Relaxed point defects in Cu2ZnSiSe4 (Pmn21)

Each is one defect in a periodic cell, named by the atoms that it adds and removes. Nearby atoms may have rearranged, and its site needn't be the most stable one. Unless it was free, the lattice is the bulk crystal's, which may come from another functional.

One interstitial H atom (Cu16HSe32Si8Zn8, charge +1), loosely relaxed in r2SCAN:
65
Lattice="7.7382 6.7713 -6.4518 7.7382 -6.7713 -6.4518 -7.7382 6.7713 -6.4518" pbc="T T T"
Se 7.71 5.709 -16.955
Cu 5.777 4.543 -16.113
Cu 9.627 4.518 -16.111
Se 7.72 1.239 -13.878
Se 3.871 0.993 -13.733
Se 11.594 1.009 -13.71
Se 1.988 4.491 -13.735
Se 5.707 4.487 -13.728
Se 9.73 4.483 -13.728
Se 3.844 7.777 -13.721
Se 1.995 11.25 -13.731
Cu 1.947 2.215 -12.994
Si 3.851 5.624 -12.979
Zn 7.723 5.735 -12.956
Cu 5.764 2.213 -12.902
Cu 9.678 2.21 -12.897
Cu 1.935 8.98 -12.891
Se 3.828 -1.266 -10.663
Se 11.58 -1.235 -10.651
Se 3.93 5.526 -10.672
Se 1.857 1.983 -10.614
Se 7.716 -1.015 -10.481
Se -1.884 2.269 -10.519
Se 5.902 2.279 -10.515
Se 9.589 2.278 -10.511
Se -0.087 5.785 -10.515
Se 7.736 5.755 -10.496
Se 1.839 9.026 -10.505
Se -1.889 9.053 -10.504
H 1.719 3.416 -10.01
Cu 5.794 -2.216 -9.671
Cu 9.629 -2.236 -9.679
Zn 4.065 0.916 -9.661
Zn 11.571 1.013 -9.733
Si -0.128 1.053 -9.703
Si 7.751 1.14 -9.731
Cu 9.643 4.547 -9.664
Zn 3.866 7.788 -9.726
Si -0.038 7.94 -9.725
Cu -1.954 4.525 -9.65
Cu 5.857 4.534 -9.643
Cu 1.932 5.149 -9.517
Se 7.713 -5.555 -7.451
Se -0.03 1.225 -7.427
Se 7.724 1.237 -7.432
Se 5.706 -2.286 -7.284
Se -2.028 4.478 -7.27
Se 1.987 4.518 -7.255
Se 5.704 4.476 -7.27
Se 3.857 1 -7.243
Cu 5.775 -4.558 -6.458
Si 3.85 -1.169 -6.5
Zn 7.715 -1.016 -6.545
Cu 1.929 2.212 -6.472
Si -3.888 5.611 -6.518
Si 3.869 5.632 -6.493
Zn 7.719 5.735 -6.536
Zn -0.051 5.77 -6.488
Cu -1.983 2.202 -6.437
Cu 5.776 2.205 -6.436
Se 3.854 -1.25 -4.203
Se -1.876 2.276 -4.055
Se 1.837 2.27 -4.075
Zn 3.845 1.006 -3.302
Si -0.019 1.14 -3.3

One interstitial H atom (Cu16HSe32Si8Zn8, charge -1), loosely relaxed in r2SCAN:
65
Lattice="7.7382 6.7713 -6.4518 7.7382 -6.7713 -6.4518 -7.7382 6.7713 -6.4518" pbc="T T T"
Se 7.724 5.735 -16.903
Cu 9.655 4.515 -16.107
Cu 5.824 4.535 -15.977
Se 7.723 1.232 -13.875
Se 1.931 4.358 -13.783
Se 3.938 7.878 -13.766
Se 3.916 1.004 -13.689
Se 11.601 0.987 -13.681
Se 9.7 4.49 -13.712
Se 1.998 11.309 -13.732
Se 5.519 4.595 -13.639
Zn 7.564 5.675 -12.987
Cu 2.006 9.046 -12.951
Cu 1.961 2.12 -12.874
Cu 9.677 2.209 -12.893
Cu 5.803 2.353 -12.913
Si 3.346 5.88 -12.724
H 2.15 6.59 -12.144
Se 11.629 -1.267 -10.632
Se 3.865 -1.249 -10.643
Se 7.735 -1.039 -10.486
Se 5.915 2.239 -10.499
Se 9.604 2.244 -10.499
Se -1.825 2.258 -10.506
Se 1.872 2.264 -10.486
Se 3.978 5.44 -10.522
Se -0.003 5.728 -10.472
Se 7.772 5.735 -10.495
Se -1.838 9.043 -10.477
Se 1.876 9.018 -10.516
Cu 5.814 -2.257 -9.67
Cu 9.658 -2.257 -9.705
Zn 3.889 1.008 -9.721
Zn 11.637 0.992 -9.73
Si 0.023 1.125 -9.707
Si 7.755 1.111 -9.706
Cu -1.909 4.523 -9.65
Cu 9.677 4.524 -9.67
Zn 3.845 7.7 -9.7
Si 0.017 7.894 -9.729
Cu 5.94 4.48 -9.604
Cu 1.95 4.576 -9.644
Se 7.721 -5.57 -7.418
Se 0.046 1.193 -7.412
Se 7.778 1.185 -7.406
Se 5.673 -2.3 -7.279
Se -2.01 4.485 -7.262
Se 3.897 0.987 -7.249
Se 2.001 4.474 -7.244
Se 5.735 4.457 -7.228
Si 3.829 -1.173 -6.499
Zn 7.749 -1.112 -6.519
Si -3.866 5.622 -6.495
Si 3.865 5.599 -6.475
Zn 7.723 5.743 -6.46
Zn -0.005 5.759 -6.499
Cu 5.781 -4.562 -6.439
Cu -1.877 2.216 -6.419
Cu 1.986 2.191 -6.435
Cu 5.827 2.17 -6.412
Se 3.884 -1.251 -4.194
Se -1.858 2.229 -4.032
Se 1.866 2.227 -4.048
Zn 3.891 1 -3.256
Si 0.004 1.104 -3.27
